Relaxed structures: Fm-3m Al(111) on Pbcn MgNb2O6(100)

4 cells of Al(111) on 1 of MgNb2O6(100), with [1-21] along [001]; the film is strained by +2.9% and +1.1% in the plane and −1.4% along its normal. The learned potential PET-MAD placed the film on the substrate, for up to three pairs of terminations. DFT then relaxed up to 6 Å on each side of the interface, with the rest of the substrate held and the rest of the film rigid, and the same atoms of each slab alone.

The interface (Al24Mg6Nb12O36), relaxed in r2SCAN+rVV10:
78
Lattice="5.0143 0 0 0 5.6844 0 0 0 48" pbc="T T F"
Mg 3.998 4.141 7.086
O 3.194 2.431 7.426
O 0.052 0.307 7.644
O 0.667 3.428 7.603
O 2.66 5.32 7.704
Nb 3.706 1.192 8.593
Nb 1.221 4.658 8.767
O 2.055 0.807 9.829
O 4.57 4.962 9.908
O 4.615 2.15 10.046
O 2.126 3.562 10.085
Nb 1.233 1.805 11.276
Nb 3.752 3.886 11.287
O 2.867 2.243 12.191
O 0.36 3.442 12.191
O 0.442 0.645 12.415
O 2.949 5.04 12.415
Mg 3.761 0.938 13.536
Mg 1.254 4.747 13.536
O 2.065 0.645 14.656
O 4.572 5.04 14.656
O 4.654 2.243 14.88
O 2.147 3.442 14.88
Nb 1.264 1.794 15.791
Nb 3.771 3.89 15.791
O 2.911 2.14 16.991
O 0.403 3.544 16.991
O 0.403 0.702 17.158
O 2.911 4.982 17.158
Nb 3.771 1.048 18.358
Nb 1.264 4.636 18.358
O 2.147 0.6 19.269
O 4.654 5.085 19.269
O 4.572 2.197 19.493
O 2.065 3.487 19.493
Mg 1.254 1.904 20.614
Mg 3.761 3.78 20.614
O 2.949 2.197 21.735
O 0.442 3.487 21.735
O 0.36 0.6 21.958
O 2.867 5.085 21.958
Nb 3.752 1.043 22.874
Nb 1.246 4.632 22.862
O 2.098 0.68 24.117
O 4.643 4.984 24.052
O 2.084 3.491 24.194
O 4.606 2.052 24.291
Nb 3.733 3.86 25.356
Nb 1.266 1.74 25.53
O 0.346 3.409 26.284
O 2.779 2.364 26.377
O 3.048 5.086 26.447
O 0.602 0.763 27.024
Mg 1.418 4.611 27.35
Al 0.288 1.096 28.863
Al 2.796 2.439 29.6
Al 0.26 3.833 29.739
Al 2.887 5.362 29.724
Al 1.925 1.03 31.884
Al 4.452 2.39 31.918
Al 1.966 3.86 31.929
Al 4.492 5.297 31.951
Al 3.63 1.012 34.198
Al 1.123 2.433 34.198
Al 3.63 3.854 34.198
Al 1.123 5.275 34.198
Al 0.287 1.012 36.462
Al 2.795 2.433 36.462
Al 0.287 3.854 36.462
Al 2.795 5.275 36.462
Al 1.952 1.008 38.723
Al 4.459 2.429 38.723
Al 1.952 3.85 38.723
Al 4.459 5.271 38.723
Al 3.619 1.002 41.014
Al 1.112 2.423 41.014
Al 3.619 3.844 41.014
Al 1.112 5.265 41.014

The strained slab of Fm-3m Al(111) alone (Al24), relaxed in r2SCAN+rVV10:
24
Lattice="5.0143 0 0 0 5.6844 0 0 0 25.6" pbc="T T F"
Al 0.307 0.994 7.116
Al 2.814 2.415 7.116
Al 0.307 3.836 7.116
Al 2.814 5.257 7.116
Al 1.978 0.991 9.407
Al 4.486 2.412 9.407
Al 1.978 3.833 9.407
Al 4.486 5.254 9.407
Al 3.637 0.992 11.668
Al 1.129 2.413 11.668
Al 3.637 3.834 11.668
Al 1.129 5.255 11.668
Al 0.294 0.992 13.932
Al 2.801 2.413 13.932
Al 0.294 3.834 13.932
Al 2.801 5.255 13.932
Al 1.958 0.988 16.193
Al 4.465 2.409 16.193
Al 1.958 3.83 16.193
Al 4.465 5.251 16.193
Al 3.625 0.982 18.484
Al 1.118 2.403 18.484
Al 3.625 3.824 18.484
Al 1.118 5.245 18.484
